Relaxed surfaces of La18Ni12O41 (Cm)

Miller indices refer to the conventional cell with roughly a = 12.3 Å, b = 20.2 Å, c = 7.8 Å, beta = 107.4°. A slab's termination, or an adsorbate's site, needn't be the most stable one. Unless it was free, the lattice is the bulk crystal's, which may come from another functional.

A (010) slab with H added as an adsorbate (1 H, 36 La, 24 Ni and 82 O atoms, net moment 1 μB), relaxed in r2SCAN+U with the first 41 atoms held:
143
Lattice="7.7938 0 0 -3.7165 11.6734 0 0 0 34.1478" pbc="T T F"
O 4.169 0.272 6.538
O 3.525 3.93 6.732
O 0.341 4.36 6.672
O 4.261 7.878 6.748
O 3.799 11.257 6.661
O 0.067 7.686 6.755
La 5.474 2.169 7.013
La 1.811 10.031 7.008
La 1.771 2.393 7.108
La -1.737 6.174 7.091
La -2.176 9.896 7.063
La 1.916 6.016 7.192
O -0.436 2.047 8.316
O 5.772 4.38 8.443
O 1.861 0.441 8.49
O -0.291 9.931 8.489
Ni 3.748 0.127 8.71
Ni 7.657 0.117 8.723
O 2.09 8.324 8.732
Ni -0.092 4.001 8.758
Ni 3.849 4.064 8.823
Ni 3.937 7.919 8.762
Ni 0.062 7.972 8.831
O 4.09 2.013 8.866
O 1.949 11.482 8.92
O 0.276 6 9.049
O 3.501 6.093 9.034
O 1.884 3.702 9.109
O -2.002 7.573 9.071
O 4.292 9.762 9.08
O 0.058 0.437 10.718
La 5.802 1.982 10.733
O -0.119 11.597 10.743
La 1.928 1.936 10.8
O -0.4 3.731 10.757
O 4.254 3.994 10.777
La 1.846 5.688 10.839
La 5.896 5.701 10.758
O 0.157 8.354 10.757
La -1.774 9.842 10.794
La 1.932 9.917 10.77
O 3.919 9.729 12.4
O 1.931 3.914 12.472
O -0.027 5.929 12.523
O -1.985 7.896 12.525
O 5.717 0.071 12.622
Ni 7.717 0.054 12.721
O 3.834 1.961 12.657
Ni 3.888 3.965 12.744
O 3.936 5.997 12.684
O 2.062 7.836 12.709
Ni 0.04 7.894 12.695
Ni 3.805 0.069 12.773
Ni -0.051 3.915 12.769
Ni 3.941 7.878 12.797
O 1.901 0.04 12.91
O 0.091 9.864 13.007
O -0.041 1.962 13.082
O 5.799 3.966 13.128
La 5.751 1.949 14.398
La 1.948 2.074 14.419
La 1.914 5.859 14.373
La -1.873 5.958 14.36
La -1.916 9.799 14.429
La 2.05 9.837 14.421
O -0.089 7.683 14.837
O 3.569 3.915 14.904
O 0.249 4.164 14.929
O 4.072 8.017 14.851
O 3.862 11.429 14.92
O 3.983 0.275 14.972
O 5.734 5.585 16.724
O 2.075 6.146 16.674
O 1.707 9.747 16.747
O -1.612 10.024 16.723
O 1.793 1.823 16.806
O 5.899 2.178 16.803
La -0.063 3.964 17.228
La 3.919 3.984 17.226
La 0.102 7.909 17.222
La 3.779 0.021 17.277
La -0.01 0.12 17.3
La 3.893 7.793 17.253
O 3.942 9.789 18.508
O 1.965 4.03 18.609
O -1.872 7.804 18.561
O 0.035 5.852 18.785
Ni 5.796 2.039 18.861
Ni 1.944 5.908 18.863
Ni 5.849 5.893 18.915
Ni -1.911 9.759 18.888
Ni 2.037 9.798 18.921
O 5.822 0.159 18.991
O 3.916 1.973 18.984
Ni 1.89 2.064 18.952
O 3.857 5.927 18.98
O 1.948 7.797 18.997
O 1.8 0.095 19.149
O -0.133 2.092 19.104
O 5.76 3.892 19.242
O 0.074 9.776 19.191
La -0.02 7.788 20.813
La 0.007 11.577 20.815
O 1.951 2.543 20.868
La 0.074 4.03 20.864
La 3.785 4.075 20.864
O 1.794 5.755 20.909
O -1.852 6.265 20.909
La 3.913 7.798 20.935
O -2.257 9.532 20.899
O 2.45 9.78 20.878
La 4.055 11.53 20.931
O 0.044 9.481 22.549
O 2.165 0.134 22.605
O 5.369 0.181 22.58
O 6.174 3.951 22.614
O -0.072 1.691 22.693
Ni 1.93 2.114 22.818
O 3.92 2.451 22.767
O 3.839 5.539 22.835
Ni 2.008 9.878 22.824
Ni 5.818 2.037 22.897
Ni 1.902 5.92 22.882
Ni 5.796 5.941 22.941
O 2.311 7.847 22.941
Ni -1.921 9.818 22.892
O -0.012 6.263 23.138
O 3.938 10.219 23.244
O 1.603 4.04 23.283
O -2.3 7.863 23.321
La 3.844 0.11 24.463
La 3.879 3.932 24.546
La -0.021 8.174 24.528
La 0.234 0.341 24.6
La -0.322 4.058 24.6
La 3.721 8.198 24.657
O 5.897 2.135 24.92
O 1.681 9.824 24.947
O 2.054 1.742 24.977
O -1.582 10.153 24.987
O 5.674 5.387 25.076
O 1.929 6.427 25.518
H 1.958 6.301 26.472

A (010) slab with H added as an adsorbate (1 H, 36 La, 24 Ni and 82 O atoms, net moment 3 μB), relaxed in r2SCAN+U with the first 41 atoms held:
143
Lattice="7.7938 0 0 -3.7165 11.6734 0 0 0 34.1478" pbc="T T F"
O 4.169 0.272 6.538
O 3.525 3.93 6.732
O 0.341 4.36 6.672
O 4.261 7.878 6.748
O 3.799 11.257 6.661
O 0.067 7.686 6.755
La 5.474 2.169 7.013
La 1.811 10.031 7.008
La 1.771 2.393 7.108
La -1.737 6.174 7.091
La -2.176 9.896 7.063
La 1.916 6.016 7.192
O -0.436 2.047 8.316
O 5.772 4.38 8.443
O 1.861 0.441 8.49
O -0.291 9.931 8.489
Ni 3.748 0.127 8.71
Ni 7.657 0.117 8.723
O 2.09 8.324 8.732
Ni -0.092 4.001 8.758
Ni 3.849 4.064 8.823
Ni 3.937 7.919 8.762
Ni 0.062 7.972 8.831
O 4.09 2.013 8.866
O 1.949 11.482 8.92
O 0.276 6 9.049
O 3.501 6.093 9.034
O 1.884 3.702 9.109
O -2.002 7.573 9.071
O 4.292 9.762 9.08
O 0.058 0.437 10.718
La 5.802 1.982 10.733
O -0.119 11.597 10.743
La 1.928 1.936 10.8
O -0.4 3.731 10.757
O 4.254 3.994 10.777
La 1.846 5.688 10.839
La 5.896 5.701 10.758
O 0.157 8.354 10.757
La -1.774 9.842 10.794
La 1.932 9.917 10.77
O 3.917 9.729 12.399
O 1.929 3.914 12.473
O -0.027 5.929 12.521
O -1.984 7.898 12.531
O 5.716 0.071 12.623
Ni 7.715 0.054 12.721
O 3.833 1.96 12.652
Ni 3.887 3.964 12.744
O 3.937 5.998 12.688
O 2.062 7.834 12.706
Ni 0.041 7.893 12.695
Ni 3.803 0.068 12.771
Ni -0.052 3.917 12.769
Ni 3.94 7.879 12.799
O 1.899 0.039 12.906
O 0.089 9.862 13.009
O -0.044 1.963 13.083
O 5.798 3.969 13.127
La 5.744 1.952 14.394
La 1.947 2.071 14.415
La 1.917 5.86 14.375
La -1.872 5.959 14.362
La -1.917 9.799 14.426
La 2.051 9.835 14.42
O -0.079 7.675 14.841
O 3.569 3.905 14.9
O 0.243 4.176 14.93
O 4.068 8.022 14.854
O 3.864 11.428 14.917
O 3.973 0.281 14.97
O 5.703 5.592 16.725
O 2.121 6.121 16.68
O 1.711 9.753 16.744
O -1.61 10.019 16.721
O 1.785 1.831 16.805
O 5.896 2.176 16.799
La -0.062 3.955 17.223
La 3.909 3.991 17.218
La 0.097 7.918 17.226
La 3.778 0.024 17.272
La -0.013 0.121 17.287
La 3.897 7.791 17.259
O 3.943 9.806 18.507
O 1.959 4.026 18.622
O -1.881 7.804 18.569
O 0.033 5.867 18.711
Ni 5.791 2.037 18.855
Ni 1.942 5.911 18.856
Ni 5.852 5.89 18.914
Ni -1.908 9.759 18.88
Ni 2.039 9.798 18.916
O 5.807 0.156 18.974
O 3.913 1.981 18.984
Ni 1.89 2.062 18.96
O 3.854 5.923 19.031
O 1.956 7.802 18.993
O 1.822 0.097 19.14
O -0.133 2.074 19.103
O 5.762 3.889 19.24
O 0.078 9.765 19.182
La 3.758 4.075 20.844
La 0.008 7.775 20.826
La 0.01 11.551 20.803
O 1.953 2.548 20.896
La 0.045 4.013 20.864
O 1.689 5.741 20.903
O -1.79 6.234 20.904
O -2.254 9.546 20.887
O 2.439 9.805 20.88
La 4.063 11.531 20.899
La 3.936 7.807 20.967
O 0.049 9.517 22.546
O 2.153 0.139 22.571
O 5.372 0.242 22.614
O -0.148 1.699 22.617
O 6.155 3.907 22.64
Ni 1.899 2.109 22.839
O 3.946 2.434 22.82
O 3.834 5.541 22.763
Ni 2.015 9.907 22.835
Ni 5.796 2.054 22.876
Ni 1.88 5.94 22.875
Ni 5.785 5.951 22.931
O 2.32 7.888 22.94
Ni -1.929 9.835 22.881
O -0.045 6.286 23.213
O -2.349 7.886 23.237
O 3.939 10.255 23.235
O 1.592 4.028 23.341
La 3.744 0.104 24.46
La 3.832 4.033 24.524
La -0.001 8.198 24.53
La 0.067 0.383 24.595
La -0.32 4.123 24.619
La 3.751 8.219 24.647
O 5.997 2.117 24.904
O 1.948 1.699 24.956
O 1.698 9.867 24.952
O -1.563 10.079 24.984
O 5.611 5.435 25.067
O 2.01 6.371 25.518
H 2.089 6.285 26.475

A (010) slab with H added as an adsorbate (1 H, 36 La, 24 Ni and 82 O atoms, net moment 1 μB), relaxed in r2SCAN+U with the first 41 atoms held:
143
Lattice="7.7938 0 0 -3.7165 11.6734 0 0 0 34.1478" pbc="T T F"
O 4.169 0.272 6.538
O 3.525 3.93 6.732
O 0.341 4.36 6.672
O 4.261 7.878 6.748
O 3.799 11.257 6.661
O 0.067 7.686 6.755
La 5.474 2.169 7.013
La 1.811 10.031 7.008
La 1.771 2.393 7.108
La -1.737 6.174 7.091
La -2.176 9.896 7.063
La 1.916 6.016 7.192
O -0.436 2.047 8.316
O 5.772 4.38 8.443
O 1.861 0.441 8.49
O -0.291 9.931 8.489
Ni 3.748 0.127 8.71
Ni 7.657 0.117 8.723
O 2.09 8.324 8.732
Ni -0.092 4.001 8.758
Ni 3.849 4.064 8.823
Ni 3.937 7.919 8.762
Ni 0.062 7.972 8.831
O 4.09 2.013 8.866
O 1.949 11.482 8.92
O 0.276 6 9.049
O 3.501 6.093 9.034
O 1.884 3.702 9.109
O -2.002 7.573 9.071
O 4.292 9.762 9.08
O 0.058 0.437 10.718
La 5.802 1.982 10.733
O -0.119 11.597 10.743
La 1.928 1.936 10.8
O -0.4 3.731 10.757
O 4.254 3.994 10.777
La 1.846 5.688 10.839
La 5.896 5.701 10.758
O 0.157 8.354 10.757
La -1.774 9.842 10.794
La 1.932 9.917 10.77
O 3.916 9.729 12.4
O 1.93 3.914 12.474
O -0.029 5.928 12.521
O -1.984 7.898 12.53
O 5.717 0.072 12.623
Ni 7.716 0.055 12.721
O 3.832 1.961 12.652
Ni 3.888 3.964 12.744
O 3.939 5.997 12.687
O 2.062 7.833 12.705
Ni 0.041 7.893 12.695
Ni 3.804 0.069 12.772
Ni -0.052 3.916 12.769
Ni 3.941 7.878 12.798
O 1.9 0.038 12.908
O 0.092 9.863 13.008
O -0.041 1.963 13.083
O 5.798 3.967 13.125
La 5.747 1.954 14.397
La 1.949 2.073 14.417
La 1.916 5.856 14.373
La -1.873 5.955 14.361
La -1.915 9.798 14.427
La 2.053 9.836 14.417
O -0.083 7.677 14.838
O 3.571 3.906 14.904
O 0.241 4.171 14.933
O 4.069 8.021 14.852
O 3.864 11.429 14.919
O 3.976 0.281 14.969
O 5.713 5.589 16.727
O 2.108 6.128 16.668
O 1.71 9.755 16.743
O -1.607 10.023 16.719
O 1.792 1.832 16.806
O 5.902 2.173 16.798
La -0.063 3.959 17.23
La 3.908 3.991 17.229
La 0.101 7.912 17.216
La 3.781 0.025 17.271
La -0.012 0.12 17.287
La 3.894 7.786 17.254
O 3.946 9.799 18.505
O 1.958 4.032 18.633
O -1.874 7.804 18.556
O 0.036 5.869 18.739
Ni 5.796 2.039 18.854
Ni 1.895 2.059 18.943
Ni 1.939 5.91 18.874
Ni 5.846 5.888 18.905
Ni -1.907 9.755 18.882
Ni 2.038 9.8 18.902
O 5.816 0.159 18.984
O 3.92 1.971 18.98
O 3.848 5.922 19.02
O 1.955 7.8 18.983
O 1.822 0.089 19.141
O -0.129 2.078 19.093
O 5.752 3.889 19.241
O 0.077 9.771 19.189
La -0.012 7.767 20.797
La 0.019 11.555 20.805
O 1.976 2.504 20.858
La 0.071 4.012 20.878
La 3.763 4.064 20.878
O 1.731 5.791 20.917
O -1.831 6.261 20.881
La 3.908 7.793 20.945
O -2.246 9.533 20.905
O 2.439 9.804 20.857
La 4.085 11.54 20.892
O 2.142 0.129 22.581
O -0.142 1.67 22.594
O 6.14 3.947 22.595
O 0.069 9.485 22.596
O 5.298 0.169 22.702
O 3.818 5.618 22.747
Ni 1.853 2.102 22.801
Ni 2.033 9.881 22.762
Ni 5.758 2.058 22.93
O 3.853 2.481 22.895
Ni 1.859 5.943 22.949
Ni 5.776 5.923 22.886
Ni -1.948 9.817 22.91
O 2.264 7.905 22.964
O -0.069 6.252 23.133
O 1.478 4.015 23.161
O -2.279 7.855 23.263
O 3.905 10.222 23.259
La 3.648 0.23 24.451
La -0.079 8.12 24.478
La -0.001 0.354 24.582
La -0.373 4.1 24.594
La 3.63 4.117 24.613
La 3.754 7.753 24.684
O 6.056 2.071 24.946
O 1.891 1.755 24.963
O 5.562 5.52 25.033
O -1.415 10.065 24.991
O 2.245 6.002 25.128
O 1.894 9.729 25.392
H 1.667 9.851 26.322

A (010) slab with H added as an adsorbate (1 H, 36 La, 24 Ni and 82 O atoms, net moment 1 μB), relaxed in r2SCAN+U with the first 41 atoms held:
143
Lattice="7.7938 0 0 -3.7165 11.6734 0 0 0 34.1478" pbc="T T F"
O 4.169 0.272 6.538
O 3.525 3.93 6.732
O 0.341 4.36 6.672
O 4.261 7.878 6.748
O 3.799 11.257 6.661
O 0.067 7.686 6.755
La 5.474 2.169 7.013
La 1.811 10.031 7.008
La 1.771 2.393 7.108
La -1.737 6.174 7.091
La -2.176 9.896 7.063
La 1.916 6.016 7.192
O -0.436 2.047 8.316
O 5.772 4.38 8.443
O 1.861 0.441 8.49
O -0.291 9.931 8.489
Ni 3.748 0.127 8.71
Ni 7.657 0.117 8.723
O 2.09 8.324 8.732
Ni -0.092 4.001 8.758
Ni 3.849 4.064 8.823
Ni 3.937 7.919 8.762
Ni 0.062 7.972 8.831
O 4.09 2.013 8.866
O 1.949 11.482 8.92
O 0.276 6 9.049
O 3.501 6.093 9.034
O 1.884 3.702 9.109
O -2.002 7.573 9.071
O 4.292 9.762 9.08
O 0.058 0.437 10.718
La 5.802 1.982 10.733
O -0.119 11.597 10.743
La 1.928 1.936 10.8
O -0.4 3.731 10.757
O 4.254 3.994 10.777
La 1.846 5.688 10.839
La 5.896 5.701 10.758
O 0.157 8.354 10.757
La -1.774 9.842 10.794
La 1.932 9.917 10.77
O 3.916 9.73 12.4
O 1.929 3.914 12.472
O -0.028 5.929 12.522
O -1.986 7.897 12.526
O 5.716 0.072 12.623
Ni 7.715 0.054 12.721
O 3.833 1.961 12.655
Ni 3.887 3.965 12.744
O 3.936 5.998 12.684
O 2.061 7.836 12.707
Ni 0.039 7.894 12.694
Ni 3.803 0.07 12.772
Ni -0.052 3.916 12.769
Ni 3.939 7.879 12.797
O 1.9 0.04 12.91
O 0.089 9.864 13.007
O -0.042 1.963 13.083
O 5.797 3.967 13.127
La 5.749 1.952 14.397
La 1.947 2.075 14.417
La 1.913 5.86 14.372
La -1.874 5.957 14.36
La -1.917 9.798 14.426
La 2.048 9.837 14.419
O -0.09 7.682 14.837
O 3.569 3.913 14.905
O 0.244 4.171 14.929
O 4.069 8.016 14.851
O 3.86 11.429 14.92
O 3.979 0.28 14.973
O 5.729 5.589 16.726
O 2.082 6.145 16.67
O 1.707 9.747 16.744
O -1.615 10.023 16.719
O 1.783 1.829 16.803
O 5.914 2.179 16.8
La -0.064 3.964 17.225
La 3.915 3.987 17.226
La 3.89 7.791 17.249
La 0.099 7.909 17.22
La 3.776 0.022 17.275
La -0.012 0.121 17.29
O 3.939 9.795 18.507
O 1.954 4.031 18.608
O -1.88 7.805 18.561
O 0.035 5.864 18.77
Ni 5.798 2.041 18.855
Ni 1.894 2.065 18.949
Ni 1.941 5.907 18.863
Ni 5.846 5.892 18.912
Ni -1.913 9.76 18.878
Ni 2.033 9.798 18.913
O 5.811 0.159 18.98
O 3.919 1.988 18.961
O 3.851 5.915 18.986
O 1.956 7.796 18.996
O 1.812 0.097 19.138
O -0.13 2.077 19.116
O 5.767 3.892 19.248
O 0.071 9.766 19.18
La -0.029 7.78 20.805
La 0.011 11.552 20.81
O 1.988 2.543 20.867
La 0.075 4.004 20.868
La 3.79 4.079 20.874
O 1.782 5.753 20.901
O -1.864 6.272 20.903
La 3.901 7.81 20.921
O -2.264 9.543 20.89
O 2.435 9.799 20.876
La 4.053 11.54 20.904
O 0.032 9.487 22.531
O 2.164 0.145 22.598
O 5.33 0.196 22.607
O -0.089 1.708 22.62
O 6.166 3.973 22.601
Ni 1.913 2.124 22.818
O 3.811 5.581 22.831
Ni 1.993 9.889 22.824
Ni 5.797 2.061 22.913
O 3.898 2.498 22.86
Ni 1.874 5.941 22.868
Ni 5.789 5.95 22.926
O 2.287 7.851 22.924
Ni -1.934 9.83 22.879
O -0.021 6.284 23.136
O 1.566 4.069 23.246
O 3.927 10.223 23.243
O -2.309 7.869 23.289
La 3.778 0.136 24.46
La -0.04 8.207 24.524
La 0.126 0.391 24.575
La 3.786 4.033 24.576
La -0.345 4.069 24.602
La 3.728 8.193 24.636
O 6.023 2.093 24.933
O 1.68 9.799 24.947
O 1.978 1.764 24.973
O -1.551 10.105 24.973
O 5.646 5.404 25.066
O 2.105 6.232 25.498
H 2.104 6.187 26.46

A (010) slab with H added as an adsorbate (1 H, 36 La, 24 Ni and 82 O atoms, net moment 1 μB), relaxed in r2SCAN+U with the first 41 atoms held:
143
Lattice="7.7938 0 0 -3.7165 11.6734 0 0 0 34.1478" pbc="T T F"
O 4.169 0.272 6.538
O 3.525 3.93 6.732
O 0.341 4.36 6.672
O 4.261 7.878 6.748
O 3.799 11.257 6.661
O 0.067 7.686 6.755
La 5.474 2.169 7.013
La 1.811 10.031 7.008
La 1.771 2.393 7.108
La -1.737 6.174 7.091
La -2.176 9.896 7.063
La 1.916 6.016 7.192
O -0.436 2.047 8.316
O 5.772 4.38 8.443
O 1.861 0.441 8.49
O -0.291 9.931 8.489
Ni 3.748 0.127 8.71
Ni 7.657 0.117 8.723
O 2.09 8.324 8.732
Ni -0.092 4.001 8.758
Ni 3.849 4.064 8.823
Ni 3.937 7.919 8.762
Ni 0.062 7.972 8.831
O 4.09 2.013 8.866
O 1.949 11.482 8.92
O 0.276 6 9.049
O 3.501 6.093 9.034
O 1.884 3.702 9.109
O -2.002 7.573 9.071
O 4.292 9.762 9.08
O 0.058 0.437 10.718
La 5.802 1.982 10.733
O -0.119 11.597 10.743
La 1.928 1.936 10.8
O -0.4 3.731 10.757
O 4.254 3.994 10.777
La 1.846 5.688 10.839
La 5.896 5.701 10.758
O 0.157 8.354 10.757
La -1.774 9.842 10.794
La 1.932 9.917 10.77
O 3.917 9.729 12.398
O 1.93 3.914 12.475
O -0.028 5.929 12.518
O -1.983 7.897 12.533
O 5.716 0.07 12.626
O 3.834 1.96 12.649
Ni 7.715 0.055 12.721
Ni 3.888 3.963 12.743
O 3.94 5.996 12.688
O 2.063 7.833 12.702
Ni 0.042 7.892 12.695
Ni 3.803 0.069 12.772
Ni -0.051 3.917 12.768
Ni 3.941 7.877 12.797
O 1.9 0.04 12.906
O 0.09 9.862 13.011
O -0.044 1.963 13.085
O 5.799 3.968 13.125
La 5.745 1.956 14.399
La 1.948 2.073 14.416
La 1.921 5.858 14.374
La -1.867 5.954 14.363
La -1.919 9.798 14.424
La 2.052 9.833 14.418
O -0.074 7.67 14.842
O 4.065 8.02 14.85
O 3.575 3.9 14.903
O 0.242 4.182 14.929
O 3.864 11.425 14.92
O 3.97 0.289 14.973
O 5.709 5.586 16.73
O 2.138 6.106 16.676
O 1.709 9.754 16.742
O -1.609 10.01 16.715
O 1.764 1.852 16.802
O 5.916 2.193 16.799
La -0.053 3.955 17.223
La 3.908 4 17.226
La 3.898 7.784 17.249
La 0.091 7.914 17.224
La 3.776 0.021 17.273
La -0.017 0.116 17.29
O 3.941 9.792 18.513
O -1.889 7.801 18.556
O 1.961 4.031 18.657
O 0.047 5.869 18.706
O 3.913 1.982 18.937
Ni 5.793 2.047 18.853
Ni 1.889 2.056 18.932
Ni 1.945 5.909 18.875
Ni 5.865 5.89 18.926
Ni -1.911 9.754 18.883
Ni 2.031 9.807 18.899
O 5.809 0.165 18.965
O 3.859 5.925 19.048
O 1.966 7.8 18.989
O 1.808 0.089 19.115
O -0.135 2.084 19.115
O 0.071 9.765 19.182
O 5.754 3.891 19.288
O 1.995 2.471 20.848
La 0.107 7.799 20.828
La -0.02 11.56 20.809
La 0.067 3.997 20.883
La 3.731 4.069 20.868
O 1.712 5.761 20.924
O -1.73 6.28 20.899
La 3.942 7.832 20.912
O -2.268 9.572 20.9
O 2.406 9.816 20.859
La 4.029 11.548 20.906
O 2.164 0.143 22.635
O 5.328 0.217 22.602
O -0.097 1.73 22.608
O 0.013 9.5 22.555
Ni 1.918 2.097 22.798
O 6.197 4.001 22.757
O 3.893 5.59 22.764
Ni 5.838 5.988 22.841
O 2.258 7.883 22.791
Ni 1.985 9.901 22.816
Ni 5.802 2.072 22.946
O 3.912 2.493 22.874
Ni -1.955 9.823 22.898
Ni 1.888 5.959 22.961
O 1.567 4.026 23.114
O 3.914 10.235 23.204
O -0.059 6.243 23.308
O -2.324 7.854 23.372
La 3.811 0.164 24.461
La 0.158 0.319 24.587
La -0.185 3.951 24.593
La 3.624 4.097 24.582
La 3.554 8.018 24.635
La -0.108 8.235 24.557
O 6.152 1.991 24.948
O 1.663 9.772 24.941
O 1.928 1.917 24.959
O -1.523 10.2 24.993
O 2.338 6.029 25.113
O 5.699 5.388 25.55
H 5.594 5.527 26.497

A (010) slab (36 La, 24 Ni and 82 O atoms), relaxed in r2SCAN+U with the first 41 atoms held:
142
Lattice="7.7938 0 0 -3.7165 11.6734 0 0 0 34.1478" pbc="T T F"
O 4.169 0.272 6.538
O 3.525 3.93 6.732
O 0.341 4.36 6.672
O 4.261 7.878 6.748
O 3.799 11.257 6.661
O 0.067 7.686 6.755
La 5.474 2.169 7.013
La 1.811 10.031 7.008
La 1.771 2.393 7.108
La -1.737 6.174 7.091
La -2.176 9.896 7.063
La 1.916 6.016 7.192
O -0.436 2.047 8.316
O 5.772 4.38 8.443
O 1.861 0.441 8.49
O -0.291 9.931 8.489
Ni 3.748 0.127 8.71
Ni 7.657 0.117 8.723
O 2.09 8.324 8.732
Ni -0.092 4.001 8.758
Ni 3.849 4.064 8.823
Ni 3.937 7.919 8.762
Ni 0.062 7.972 8.831
O 4.09 2.013 8.866
O 1.949 11.482 8.92
O 0.276 6 9.049
O 3.501 6.093 9.034
O 1.884 3.702 9.109
O -2.002 7.573 9.071
O 4.292 9.762 9.08
O 0.058 0.437 10.718
La 5.802 1.982 10.733
O -0.119 11.597 10.743
La 1.928 1.936 10.8
O -0.4 3.731 10.757
O 4.254 3.994 10.777
La 1.846 5.688 10.839
La 5.896 5.701 10.758
O 0.157 8.354 10.757
La -1.774 9.842 10.794
La 1.932 9.917 10.77
O 3.915 9.728 12.399
O 1.93 3.916 12.474
O -0.029 5.929 12.519
O -1.983 7.9 12.534
O 5.717 0.073 12.624
Ni 7.716 0.054 12.72
O 3.832 1.96 12.651
Ni 3.889 3.964 12.744
O 3.942 5.996 12.687
O 2.063 7.83 12.702
Ni 0.042 7.892 12.695
Ni 3.804 0.068 12.771
Ni -0.051 3.916 12.768
Ni 3.941 7.877 12.798
O 1.9 0.036 12.907
O 0.093 9.862 13.009
O -0.04 1.962 13.084
O 5.799 3.966 13.126
La 5.749 1.953 14.396
La 1.95 2.073 14.416
La 1.919 5.859 14.374
La -1.868 5.954 14.362
La -1.916 9.796 14.424
La 2.052 9.832 14.418
O -0.079 7.674 14.843
O 3.574 3.904 14.904
O 0.243 4.179 14.928
O 4.063 8.018 14.851
O 3.864 11.425 14.919
O 3.974 0.284 14.972
O 5.722 5.59 16.729
O 2.119 6.116 16.675
O 1.716 9.741 16.743
O -1.612 10.009 16.718
O 1.775 1.839 16.803
O 5.929 2.18 16.796
La -0.058 3.959 17.221
La 3.908 3.996 17.228
La 3.891 7.79 17.249
La 0.091 7.91 17.23
La 3.778 0.022 17.272
La -0.012 0.12 17.283
O 3.941 9.804 18.52
O 1.947 4.024 18.638
O -1.9 7.799 18.566
O 0.043 5.876 18.739
Ni 5.8 2.04 18.849
O 3.922 2 18.936
Ni 1.946 5.903 18.874
Ni 5.858 5.889 18.925
Ni -1.908 9.753 18.877
Ni 2.031 9.8 18.902
O 5.794 0.159 18.958
Ni 1.901 2.055 18.952
O 3.858 5.904 19.022
O 1.978 7.796 18.994
O 1.835 0.092 19.124
O -0.125 2.056 19.119
O 5.779 3.89 19.25
O 0.074 9.747 19.173
La 0.068 7.771 20.843
La -0.011 11.521 20.808
O 2.019 2.516 20.89
La 0.087 4.003 20.851
La 3.793 4.082 20.877
O 1.742 5.758 20.905
O -1.804 6.272 20.928
La 3.944 7.821 20.91
O -2.256 9.568 20.89
O 2.4 9.832 20.868
La 4.041 11.539 20.887
O 0.028 9.54 22.533
O 2.134 0.164 22.598
O 5.361 0.258 22.611
O -0.143 1.738 22.574
O 6.152 3.927 22.566
O 3.807 5.648 22.733
Ni 1.921 2.136 22.817
O 2.229 7.851 22.781
Ni 1.993 9.901 22.822
Ni 5.797 2.085 22.885
O 3.948 2.489 22.921
Ni 1.888 5.962 22.936
Ni 5.799 5.952 22.923
Ni -1.947 9.838 22.888
O 1.566 4.093 23.161
O 0.002 6.276 23.156
O 3.915 10.215 23.201
O -2.289 7.883 23.329
La 3.778 0.18 24.454
La -0.082 8.228 24.535
La 0.123 0.335 24.555
La -0.319 4.059 24.584
La 3.667 4.195 24.641
La 3.619 8 24.629
O 1.924 1.849 24.892
O 6.121 2.041 24.899
O 1.666 9.77 24.912
O 5.656 5.423 24.986
O -1.514 10.196 24.972
O 2.304 6.113 25.11
